Relaxed structures from a DFT study of a Ge vacancy near the interface of SiO2 on Si0.75Ge0.25(001) strained to Si

They can include metastable forms and reference structures, such as a clean host or a free molecule. Learned potentials proposed many of the starting structures, and made any amorphous part.

A periodic cell (Ge39H12O138Si226, charge +1, net moment 1 μB), relaxed in HSE06:
415
Lattice="10.8886 10.8886 0 -10.8886 10.8886 0 0.5327 0.1803 30.2467" pbc="T T T"
O -8.061 8.179 0.19
O 2.828 8.184 0.173
O -2.552 2.698 0.283
O -2.552 13.586 0.276
Si 1.672 7.092 0.616
Si 3.947 9.307 0.641
Si -6.476 15.015 0.636
Si 4.41 15.013 0.648
Si 1.669 17.972 0.619
Si -1.725 9.105 0.747
Si -6.944 9.304 0.658
Si -9.601 12.149 0.731
Si 1.289 12.149 0.707
Si -3.418 7.368 0.785
Si -3.633 12.447 0.781
Si 7.253 12.445 0.775
Si -1.434 14.655 0.85
Si -3.424 18.249 0.785
Si -1.739 19.988 0.761
Si -1.433 3.766 0.856
Si 2.832 5.414 1.867
Si 2.829 16.298 1.877
Si -2.559 5.509 1.99
Si -5.293 8.185 1.964
Si 0.102 8.195 1.979
Si 5.591 8.189 1.955
Si -8.067 10.901 1.996
Si 2.822 10.904 1.98
Si -2.56 16.393 1.989
Si 0.096 19.077 1.978
Si -2.585 10.838 2.105
Si 8.295 10.838 2.108
Si -5.21 13.648 2.056
Si 5.678 13.642 2.057
Si 0.067 2.6 2.193
Si 0.063 13.478 2.181
Si 1.522 4.058 3.327
Si -6.672 6.76 3.282
Si 4.216 6.769 3.273
Si -6.673 12.279 3.327
Si 4.213 12.274 3.325
Si 1.516 14.934 3.326
Si -3.888 4.127 3.401
Si -1.179 6.794 3.384
Si -9.416 9.526 3.359
Si -4.018 9.533 3.417
Si 1.481 9.534 3.356
Si 6.862 9.532 3.416
Si -3.887 15.019 3.404
Si -1.182 17.678 3.386
Si -1.263 12.156 3.524
Si 9.622 12.155 3.522
Si -8.014 8.149 4.671
Si -2.58 8.167 4.725
Si 2.879 8.155 4.671
Si -8.006 13.629 4.723
Si 2.879 13.618 4.724
Si -2.588 19.054 4.72
Si -2.576 2.734 4.784
Ge 0.154 5.396 4.762
Ge 0.136 10.807 4.846
Ge -5.371 10.898 4.786
Ge 5.51 10.892 4.788
Si -2.572 13.627 4.786
Ge -5.345 16.322 4.75
Ge 0.15 16.276 4.76
Ge 5.543 16.305 4.758
Ge 0.123 21.689 4.845
Ge 1.547 6.809 6.14
Si -6.723 9.483 6.136
Si 4.167 9.481 6.148
Ge 1.541 17.69 6.139
Si -1.219 4.039 6.171
Ge -3.935 6.81 6.152
Si -1.259 9.458 6.195
Ge -9.369 12.259 6.153
Ge -3.95 12.275 6.18
Ge 1.529 12.255 6.175
Ge 6.933 12.271 6.179
Si -6.686 14.95 6.158
Si -1.216 14.928 6.182
Si 4.198 14.927 6.165
Ge -3.938 17.705 6.159
Si -1.276 20.343 6.195
Si -2.571 5.397 7.526
Si 2.882 5.421 7.549
Si 0.13 8.133 7.541
Si -5.344 8.167 7.523
Si 5.547 8.171 7.542
Si -8.04 10.844 7.528
Si -2.58 10.862 7.546
Si -5.333 13.627 7.55
Si -2.575 16.291 7.531
Si 2.881 16.302 7.545
Si 0.11 19.01 7.533
Si 0.122 2.703 7.555
Si 2.859 10.835 7.555
Si 8.29 10.854 7.552
Si 0.132 13.599 7.569
Si 5.543 13.596 7.566
Si 1.516 4.042 8.883
Si -1.223 6.766 8.878
Si 4.21 6.803 8.922
Si -3.954 9.494 8.873
Si 1.501 9.471 8.911
Si 6.922 9.502 8.912
Si -6.7 12.243 8.855
Si -1.243 12.237 8.92
Si 4.201 12.207 8.911
Si 9.63 12.236 8.909
Si -3.929 14.941 8.903
Si 1.528 14.936 8.902
Si 6.943 14.94 8.885
Si -1.239 17.655 8.896
Si 4.208 17.691 8.907
Si 1.48 20.366 8.875
Si -2.58 8.132 10.214
Ge -5.354 10.868 10.23
Si -2.6 19.018 10.244
Ge 0.136 5.385 10.273
Si 2.864 8.149 10.319
Ge 0.128 10.839 10.291
Ge 5.526 10.822 10.34
Si -8.009 13.595 10.252
Si -2.585 13.606 10.302
Si 2.903 13.605 10.27
Si 8.269 13.596 10.279
Ge -5.304 16.298 10.297
Ge 0.126 16.278 10.284
Ge 5.591 16.308 10.288
Si 2.834 19.043 10.27
Ge 0.097 21.708 10.272
Si -1.276 4.059 11.647
Si -1.268 9.439 11.626
Si -6.706 9.511 11.63
Ge -9.362 12.219 11.641
Ge 1.54 6.734 11.725
Ge -3.892 6.808 11.7
Ge -3.992 12.238 11.677
Ge 1.564 12.234 11.667
Ge 6.883 12.275 11.727
Si -6.676 14.914 11.675
Si -1.22 14.923 11.704
Si 4.23 14.945 11.688
Ge -3.916 17.682 11.725
Ge 1.499 17.672 11.715
Si -1.295 20.342 11.653
Si 4.187 9.442 11.788
Si 0.079 2.678 12.94
Si 0.073 8.094 13.012
Si -5.331 8.207 12.987
Si -2.641 10.779 12.967
Si 8.206 10.773 13.007
Si 0.178 13.584 13.032
Si 2.937 5.341 13.127
Si -2.522 5.422 13.108
Si -8.027 10.831 13.06
Si 2.889 10.893 13.133
Si -5.371 13.605 13.113
Si -2.556 16.285 13.102
Si 2.92 16.297 13.074
Si 0.016 18.993 13.059
Si 5.543 8.05 13.17
Si 5.539 13.67 13.173
Si -1.237 12.132 14.198
Si 9.59 12.18 14.221
Si 1.461 3.967 14.321
Si 1.443 9.448 14.294
Si 1.446 20.321 14.331
Si -3.982 9.483 14.403
Si -3.897 14.891 14.4
Si 1.559 14.928 14.409
Si 4.27 17.755 14.368
Si -1.186 6.786 14.514
Si 6.862 9.487 14.461
Si -6.662 12.164 14.494
Si 6.989 15.025 14.498
Si -1.287 17.668 14.535
Si 4.299 6.614 14.624
Si 4.184 12.313 14.569
Si 10.941 10.832 15.547
Si 0.031 10.752 15.581
Si -2.475 13.494 15.621
Si 2.484 2.336 15.685
Si 2.843 8.197 15.659
Si 8.402 13.553 15.694
Si 2.817 19.026 15.712
Ge 0.319 5.407 15.826
Si -2.594 8.202 15.802
Ge 0.204 16.292 15.807
Ge -5.109 5.737 15.85
Si 8.19 8.169 15.871
Ge -5.267 10.855 15.905
Ge 5.593 10.932 15.91
Si 3.017 13.861 15.96
O 1.142 1.164 16.189
O 1.053 11.806 16.301
Si 4.927 5.778 16.892
Si -0.838 14.509 16.947
Si -0.84 3.715 17
Si 1.965 6.63 17.106
Si -6.906 9.585 17.095
Si 3.935 9.673 17.093
Si -1.459 9.764 17.075
Si 9.425 9.781 17.087
Si -3.56 12.068 17.097
Si 7.313 12.083 17.144
Si 4.211 15.49 17.098
Si 1.808 17.452 17.129
O 2.367 2.763 17.306
Si 0.79 12.922 17.447
O -5.421 15.203 17.447
Si 0.823 2.204 17.543
O 3.387 5.884 17.526
Ge -3.926 7.171 17.496
O 2.299 13.531 17.452
Ge 6.758 7.27 17.639
O -2.5 10.925 17.639
O 8.402 10.946 17.629
H 2.952 10.623 17.673
O 3.03 16.497 17.651
H -7.838 10.547 17.754
H -1.315 4.075 18.343
O -0.819 8.936 18.337
O -4.094 13.044 18.3
H -1.351 14.887 18.276
O 1.156 7.123 18.43
O 6.838 12.956 18.43
O 5.029 14.888 18.369
O 1.099 18.107 18.437
O -0.811 19.938 18.388
Si -5.501 8.573 18.613
Si 5.276 8.739 18.715
Si -4.611 14.529 18.707
O 0.419 1.267 18.777
O 0.297 12.155 18.777
Si -0.198 7.663 19.134
Si 6.33 14.323 19.13
O -3.365 15.486 19.146
O -1.344 17.42 19.142
O -3.341 4.513 19.198
O -1.277 6.442 19.212
Si -0.246 18.62 19.158
Si -2.862 6.063 19.406
O -4.865 9.882 19.388
Si -2.916 17.039 19.406
O 5.82 10.041 19.546
O -6.069 7.587 19.795
O 4.695 7.687 19.837
O -5.57 14.357 19.986
Si -0.002 1.296 20.362
Si 0.038 12.213 20.367
O 0.235 8.195 20.594
O 5.858 13.985 20.618
O 0.154 19.1 20.645
O -6.169 11.856 20.666
O 9.292 12.09 20.672
O -1.547 12.175 20.748
Si -5.238 10.551 20.822
O 0.532 2.712 20.888
O 0.691 13.589 20.871
O -3.148 6.402 20.974
O -10.214 10.853 20.986
O 0.694 10.854 20.972
O -3.111 17.343 20.995
Si 5.579 10.514 21.077
Si -6.262 13.414 21.103
O 3.088 2.945 21.194
O 4.566 11.754 21.18
O 3.265 13.996 21.223
Si -6.295 7.828 21.389
Si 4.55 7.759 21.451
Si 0.025 9.488 21.539
O -3.867 11.022 21.51
Si 4.689 13.329 21.512
O 1.544 5.056 21.609
O 7.007 10.984 21.634
O 1.61 15.968 21.648
Si 0.02 20.389 21.612
O -6.029 9.409 21.672
O -1.578 9.724 21.655
O 3.089 18.255 21.741
Si 1.669 3.432 21.782
O 3.03 7.345 21.79
O 9.324 9.765 21.838
Si -2.298 11.167 21.785
Si 8.574 11.198 21.843
Si 1.785 14.345 21.78
O 4.93 9.274 21.895
O 5.536 6.745 22.221
O -5.288 6.942 22.282
Si -3.84 6.246 22.437
Si -3.838 17.112 22.426
O -5.542 13.599 22.535
Si 2.281 6.141 22.562
Si 2.376 17.06 22.566
O -3.824 15.548 22.84
O -3.951 4.688 22.882
O 0.675 9.217 22.976
O 5.173 13.559 23.032
O 0.75 20.119 23.01
O 1.387 2.931 23.283
O 3.403 5.277 23.332
O -2.099 11.704 23.285
O 8.764 11.906 23.272
O 1.521 13.798 23.27
O 3.517 16.229 23.358
O -3.044 7.035 23.599
Si -4.672 14.41 23.625
O -3.156 17.95 23.627
O 1.278 6.763 23.653
O 1.393 17.681 23.675
Si 6.201 14.499 23.852
H 1.85 3.316 24.032
H 1.96 14.197 24.026
Si 0.665 8.159 24.186
Si 0.687 19.03 24.198
O -3.736 13.384 24.438
O -0.828 18.665 24.533
O 7.223 13.525 24.633
O -0.821 7.862 24.674
Si -2.819 12.075 24.672
Si 8.087 12.158 24.714
O -5.613 15.123 24.734
Si 3.917 5.089 24.84
O 5.349 15.331 24.947
Si 3.915 16.061 24.907
Si -2.266 7.276 24.996
Si -2.279 18.177 24.969
O 7.171 10.869 25.135
O -3.73 10.817 25.167
O 1.496 8.774 25.402
O 2.733 4.224 25.538
O 4.149 6.524 25.531
O 2.737 15.123 25.523
O 1.397 19.626 25.496
O 4.003 17.499 25.613
O -1.63 12.41 25.71
O -2.141 5.856 25.776
O 9.302 12.377 25.752
O -2.167 16.771 25.78
O -2.974 8.385 25.942
O 7.994 8.459 25.909
O 5.465 8.829 25.929
O -5.48 8.856 25.983
Si 6.881 9.613 26.137
Si -4.036 9.581 26.177
H -8.027 10.678 26.177
H 2.941 10.671 26.23
O 0.749 2.706 26.4
O 0.753 13.588 26.358
Si 4.58 7.646 26.62
Si -6.372 7.694 26.697
Si -8.736 9.504 26.698
Si 2.208 9.478 26.666
Si 2.024 3.59 26.845
Si -0.744 13.144 26.835
Si 2.019 14.477 26.822
Si -0.745 2.264 26.882
O -1.533 3.641 27.234
Si -1.92 5.219 27.248
O 3.266 8.364 27.238
O -1.508 14.533 27.206
Si -1.909 16.108 27.236
O -7.662 8.443 27.326
O 6.892 10.238 27.635
O -7.776 13.541 27.572
O 3.107 13.548 27.566
O -5.587 15.053 27.641
O -3.988 10.211 27.672
O 5.285 15.069 27.675
O 1.608 4.803 27.812
O 5.426 6.843 27.753
O -5.511 6.861 27.797
O 1.097 9.93 27.759
O 1.596 15.684 27.796
O 1.071 20.88 27.797
O -0.717 6.049 27.973
O -0.546 12.053 28.027
O -5.54 12.353 28.007
O 5.34 12.367 28.012
O -0.71 16.945 27.959
O -3.299 5.395 28.062
O 10.325 12.095 28.103
O -3.278 16.247 28.073
Si -6.328 13.738 28.253
Si 4.546 13.747 28.265
Si -4.859 16.343 28.33
Si 6.012 16.362 28.35
Si -4.75 11.143 28.749
Si 6.138 11.151 28.734
Si 0.577 5.539 28.809
Si 0.139 10.767 28.762
Si 10.997 10.794 28.814
Si 0.579 16.426 28.799
O -0.955 9.756 29.416
O 9.904 9.762 29.433
O 1.395 6.725 29.538
O 1.406 17.603 29.533
H -3.171 7.305 29.601
O -5.785 10.211 29.578
O 5.111 10.207 29.558
H -3.17 18.188 29.6
O -3.676 11.841 29.722
O 7.216 11.842 29.71
O -6.493 14.054 29.833
O 4.383 14.056 29.847
O 0.034 4.459 29.871
O 0.028 15.352 29.863
O -5.122 16.265 29.933
H 2.394 2.368 30.004
H 2.39 13.291 30.012
O 5.773 16.268 29.957
O -9.962 11.26 30.121
O 0.969 11.265 30.051

A periodic cell (Ge39H12O138Si226), relaxed in HSE06:
415
Lattice="10.8886 10.8886 0 -10.8886 10.8886 0 0.5327 0.1803 30.2467" pbc="T T T"
O -8.064 8.194 0.176
O 2.823 8.194 0.173
O -2.559 2.71 0.277
O -2.555 13.593 0.275
Si 1.669 7.096 0.614
Si -6.947 9.317 0.648
Si 3.943 9.316 0.643
Si -6.466 15.01 0.643
Si 4.413 15.017 0.64
Si 1.669 17.986 0.612
Si -9.599 12.162 0.72
Si 1.285 12.164 0.717
Si -3.424 7.374 0.785
Si -1.728 9.106 0.753
Si -3.631 12.448 0.778
Si 7.251 12.456 0.779
Si -3.424 18.264 0.783
Si -1.733 20.001 0.758
Si -1.441 3.777 0.857
Si -1.441 14.664 0.855
Si 2.832 5.416 1.86
Si 2.83 16.312 1.864
Si -2.567 5.517 1.993
Si -5.299 8.2 1.958
Si 0.1 8.198 1.981
Si 5.589 8.2 1.955
Si -8.069 10.914 1.989
Si 2.82 10.917 1.982
Si -2.565 16.406 1.988
Si 0.099 19.089 1.976
Si -2.584 10.845 2.106
Si 8.296 10.849 2.107
Si -5.204 13.648 2.061
Si 5.675 13.653 2.058
Si 0.058 2.602 2.188
Si 0.062 13.496 2.187
Si 1.515 4.064 3.32
Si -6.679 6.779 3.274
Si 4.211 6.777 3.269
Si -6.677 12.288 3.328
Si 4.208 12.291 3.328
Si 1.515 14.958 3.322
Si -3.898 4.141 3.407
Si -1.186 6.803 3.387
Si -9.417 9.541 3.357
Si -4.026 9.547 3.414
Si 1.474 9.545 3.355
Si 6.86 9.547 3.414
Si -3.89 15.03 3.405
Si -1.186 17.693 3.382
Si -1.266 12.169 3.524
Si 9.616 12.167 3.526
Si -8.018 8.164 4.672
Si -2.59 8.182 4.722
Si 2.874 8.166 4.667
Si -8.011 13.641 4.721
Si 2.876 13.646 4.722
Ge -5.35 16.334 4.749
Si -2.589 19.07 4.718
Si -2.583 2.748 4.787
Ge 0.149 5.404 4.759
Ge 0.129 10.82 4.846
Ge -5.377 10.909 4.787
Ge 5.51 10.91 4.786
Si -2.576 13.64 4.787
Ge 0.147 16.296 4.758
Ge 5.531 16.331 4.756
Ge 0.123 21.702 4.845
Ge 1.538 6.823 6.135
Si -6.731 9.499 6.14
Si 4.162 9.499 6.14
Ge 1.532 17.711 6.142
Si -1.223 4.052 6.173
Ge -3.948 6.831 6.154
Si -1.276 9.477 6.193
Ge -9.371 12.273 6.156
Ge -3.96 12.293 6.18
Ge 1.522 12.282 6.16
Ge 6.927 12.289 6.185
Si -1.221 14.947 6.176
Si -6.693 14.963 6.156
Si 4.185 14.964 6.17
Ge -3.941 17.721 6.152
Si -1.277 20.358 6.196
Si -2.583 5.415 7.52
Si 2.875 5.437 7.545
Si 0.114 8.149 7.529
Si -5.354 8.19 7.532
Si 5.545 8.191 7.531
Si -8.042 10.863 7.537
Si 2.853 10.867 7.533
Si -2.579 16.309 7.525
Si 0.109 19.032 7.543
Si 0.121 2.718 7.557
Si -2.597 10.88 7.55
Si 8.291 10.87 7.553
Si -5.341 13.644 7.552
Si 0.124 13.617 7.562
Si 5.539 13.636 7.558
Si 2.858 16.327 7.562
Si 1.516 4.055 8.885
Si -1.241 6.783 8.87
Si 4.207 6.825 8.907
Si -3.975 9.525 8.891
Si 1.482 9.509 8.875
Si 6.92 9.518 8.904
Si 9.632 12.25 8.913
Si -6.705 12.265 8.867
Si -1.256 12.264 8.911
Si 4.188 12.252 8.886
Si -3.935 14.965 8.897
Si 1.501 14.95 8.918
Si 6.944 14.961 8.894
Si -1.243 17.67 8.894
Si 4.185 17.728 8.918
Si 1.476 20.392 8.889
Si -2.596 8.149 10.212
Si -2.6 19.032 10.24
Ge 0.118 5.398 10.256
Si 2.85 8.2 10.264
Ge -5.366 10.903 10.266
Ge 0.107 10.859 10.276
Ge 5.528 10.883 10.291
Si -8.006 13.62 10.267
Si -2.592 13.63 10.298
Si 2.878 13.609 10.278
Si 8.279 13.611 10.287
Ge -5.309 16.323 10.289
Ge 0.095 16.285 10.306
Ge 5.559 16.324 10.276
Si 2.832 19.093 10.303
Ge 0.103 21.738 10.294
Ge 1.527 6.782 11.65
Si -1.294 9.472 11.621
Si 9.595 9.464 11.65
Si -1.253 4.056 11.663
Ge -3.946 6.843 11.68
Si 4.174 9.52 11.7
Si -6.743 9.593 11.696
Ge -9.354 12.249 11.671
Ge 1.525 12.24 11.682
Ge -3.996 12.29 11.694
Ge 6.894 12.279 11.726
Si -6.669 14.948 11.682
Si -1.271 14.946 11.741
Si 4.215 14.949 11.684
Ge -3.923 17.707 11.72
Ge 1.494 17.683 11.705
Si 0.117 2.705 13.003
Si -2.601 5.404 13.041
Si 2.951 5.471 13.049
Si 0.059 8.105 12.97
Si -5.354 8.255 13
Si -2.66 10.806 12.977
Si 8.229 10.791 13.017
Si 0.141 13.591 13.048
Si 0.029 19.005 13.046
Si 5.517 8.161 13.057
Si 2.869 10.879 13.124
Si -5.339 13.659 13.142
Si 2.912 16.307 13.068
Si -8.03 10.94 13.174
Si 5.518 13.656 13.159
Si -2.609 16.302 13.156
Si -1.253 12.126 14.243
Si 1.534 4.077 14.282
Si 1.453 9.384 14.308
Si 9.624 12.166 14.255
Si 1.42 20.344 14.336
Si -1.322 6.833 14.388
Si 6.865 9.475 14.434
Si -4.038 9.561 14.429
Si 1.549 14.932 14.398
Si 4.256 17.777 14.36
Si 4.442 6.648 14.492
Si 6.959 15.008 14.484
Si -1.282 17.688 14.517
Si 4.165 12.292 14.557
Si -6.693 12.373 14.589
Si -3.964 14.97 14.562
Ge 0.076 5.349 15.65
Si 2.975 8.111 15.613
Si 0.048 10.711 15.578
Si 10.89 10.754 15.627
Si -2.499 13.48 15.668
Si 8.354 13.515 15.674
Si 2.811 19.053 15.702
Ge -5.128 5.735 15.823
Si -2.655 8.208 15.766
Ge 0.201 16.3 15.793
Si 3.047 3.186 15.86
Si 8.138 8.096 15.863
Ge 5.561 10.886 15.888
Ge -5.304 10.968 15.947
Si 3.007 13.849 15.94
O 3.983 4.484 16.172
O 1.069 11.752 16.315
Si -5.32 15.954 16.279
O -9.831 11.749 16.404
Si 1.46 6.834 16.781
Si -0.838 3.605 16.948
Si -0.817 14.498 16.931
Si -1.456 9.704 17.043
Si -6.916 9.614 17.096
Si 3.967 9.575 17.115
Si 9.343 9.695 17.074
Si 7.272 12.031 17.127
Si 4.196 15.485 17.067
Si 1.811 17.463 17.104
Si -3.519 12.036 17.2
O 2.349 2.807 17.317
Si 0.88 2.097 17.428
Si 0.797 12.895 17.434
O 2.306 13.504 17.437
Ge 6.764 6.932 17.513
Ge -3.946 7.152 17.482
O -4.954 14.902 17.548
O -2.478 10.842 17.616
O 8.345 10.892 17.618
O 3.02 16.489 17.63
H -7.853 10.51 17.827
H 2.972 10.471 17.761
H -1.247 4.057 18.286
O 1.053 7.181 18.296
H -1.281 14.888 18.272
O 5.018 14.871 18.33
O -0.903 8.906 18.366
O 6.789 12.9 18.417
O 1.11 18.127 18.41
O -0.879 19.886 18.396
Si 5.325 8.486 18.631
Si -5.518 8.562 18.594
O -3.825 12.835 18.596
O 0.451 1.441 18.839
O 0.296 12.132 18.768
Si -4.338 14.349 18.909
O -3.342 4.461 19.141
Si -0.273 7.643 19.144
Si 6.312 14.29 19.089
O -1.296 6.388 19.221
O -1.278 17.368 19.206
Si -0.233 18.606 19.157
Si -2.889 6.011 19.381
O -4.872 9.845 19.407
O -3.146 15.335 19.425
Si -2.841 16.942 19.447
O 5.93 9.79 19.454
O 4.664 7.524 19.793
O -6.095 7.558 19.763
O -5.433 14.259 20.09
Si 0.023 1.327 20.386
Si 0.038 12.153 20.356
O 0.242 8.136 20.585
O 5.84 13.995 20.586
O 0.212 19.102 20.628
O 9.308 12.073 20.66
O -6.162 11.797 20.758
O -1.54 12.093 20.751
Si 5.638 10.396 20.932
Si -5.231 10.488 20.854
O 0.71 10.79 20.941
O 0.685 13.516 20.894
O -3.173 6.325 20.957
O -10.186 10.857 20.968
O 4.655 11.676 20.974
O -3.107 17.39 21.004
O 0.517 2.684 21.073
O 3.124 2.938 21.177
Si -6.231 13.364 21.166
O 3.263 13.858 21.236
Si 4.541 7.687 21.403
Si -6.317 7.768 21.358
Si 4.717 13.224 21.444
Si 0.055 9.435 21.54
O 7.039 10.885 21.535
O -3.85 10.924 21.552
O 1.631 15.885 21.62
Si 0.067 20.389 21.591
O 1.562 5.011 21.686
O -6.027 9.335 21.686
O -1.543 9.662 21.701
O 3.064 18.2 21.708
O 3.023 7.302 21.789
O 4.921 9.217 21.787
O 9.371 9.742 21.833
Si -2.282 11.101 21.805
Si 8.589 11.155 21.8
Si 1.795 14.263 21.786
Si 1.728 3.388 21.856
O 5.525 6.707 22.216
O -5.326 6.854 22.24
Si -3.877 6.17 22.413
Si -3.841 17.099 22.416
Si 2.356 17.006 22.534
Si 2.311 6.107 22.606
O -5.571 13.562 22.631
O -3.82 15.527 22.818
O -3.985 4.616 22.865
O 0.742 9.164 22.961
O 5.22 13.404 22.972
O 0.79 20.105 22.997
O 8.722 11.869 23.235
O -2.081 11.673 23.293
O 1.525 13.752 23.288
O 3.497 16.194 23.344
O 1.568 2.879 23.373
O 3.456 5.263 23.364
O -3.105 6.974 23.587
Si -4.648 14.406 23.648
O 1.35 17.63 23.623
O -3.193 17.929 23.645
O 1.332 6.733 23.718
Si 6.179 14.401 23.815
H 1.944 14.181 24.039
H 2.042 3.299 24.094
Si 0.664 8.124 24.189
Si 0.679 18.995 24.16
O -3.689 13.389 24.449
O -0.848 18.668 24.485
O -0.854 7.82 24.563
O 7.221 13.484 24.636
Si -2.8 12.062 24.675
Si 8.1 12.128 24.694
O -5.547 15.148 24.777
Si 3.969 5.092 24.872
O 5.293 15.206 24.903
Si 3.907 16.019 24.885
Si -2.287 7.246 24.954
Si -2.283 18.163 24.959
O -3.726 10.814 25.169
O 7.203 10.841 25.152
O 4.17 6.536 25.549
O 1.402 8.755 25.455
O 2.702 15.133 25.525
O 1.389 19.542 25.483
O 2.792 4.221 25.576
O 4.064 17.456 25.584
O -1.612 12.385 25.72
O 9.343 12.373 25.698
O -2.139 5.842 25.758
O -2.141 16.757 25.768
O -2.963 8.374 25.906
O 8.001 8.429 25.929
O -5.469 8.841 25.973
O 5.474 8.838 25.957
H -8.041 10.616 26.124
Si -4.026 9.568 26.166
Si 6.903 9.598 26.158
H 2.906 10.652 26.176
O 0.774 2.712 26.397
O 0.751 13.582 26.379
Si 4.583 7.658 26.641
Si -6.352 7.665 26.673
Si -8.742 9.448 26.666
Si 2.183 9.476 26.668
Si -0.724 2.253 26.848
Si -0.747 13.137 26.848
Si 2.016 14.476 26.832
Si 2.05 3.582 26.861
O -1.523 3.624 27.207
Si -1.905 5.203 27.227
O 3.255 8.374 27.232
O -1.519 14.525 27.208
Si -1.908 16.103 27.23
O -7.657 8.395 27.293
O -7.763 13.52 27.593
O 3.121 13.55 27.552
O -5.592 15.061 27.649
O -3.979 10.192 27.666
O 6.915 10.231 27.654
O 5.308 15.06 27.663
O 1.633 4.79 27.836
O -5.489 6.849 27.785
O 5.415 6.854 27.785
O 1.116 9.958 27.79
O 1.603 15.676 27.817
O 1.074 20.843 27.769
O -0.694 6.035 27.938
O -0.555 12.057 28.05
O -5.508 12.357 27.993
O 5.348 12.36 28.004
O -0.707 16.938 27.954
O -3.276 5.384 28.055
O 10.337 12.073 28.06
O -3.28 16.26 28.057
Si -6.31 13.731 28.258
Si 4.559 13.745 28.255
Si -4.858 16.349 28.338
Si 6.034 16.352 28.342
Si -4.735 11.137 28.739
Si 6.144 11.15 28.738
Si 0.585 5.538 28.805
Si 0.135 10.776 28.784
Si 11.018 10.783 28.784
Si 0.578 16.429 28.804
O -0.956 9.751 29.419
O 9.922 9.77 29.429
O 1.391 6.734 29.531
O 1.399 17.616 29.528
H -3.171 7.311 29.6
O -5.785 10.22 29.564
O 5.109 10.21 29.556
H -3.17 18.203 29.597
O -3.662 11.833 29.717
O 7.211 11.849 29.717
O -6.465 14.039 29.839
O 4.388 14.06 29.834
O 0.023 4.474 29.871
O 0.024 15.362 29.871
O -5.106 16.259 29.942
O 5.788 16.262 29.947
H 2.399 2.413 30.026
H 2.382 13.289 30.001
O -9.919 11.274 30.068
O 0.943 11.276 30.085
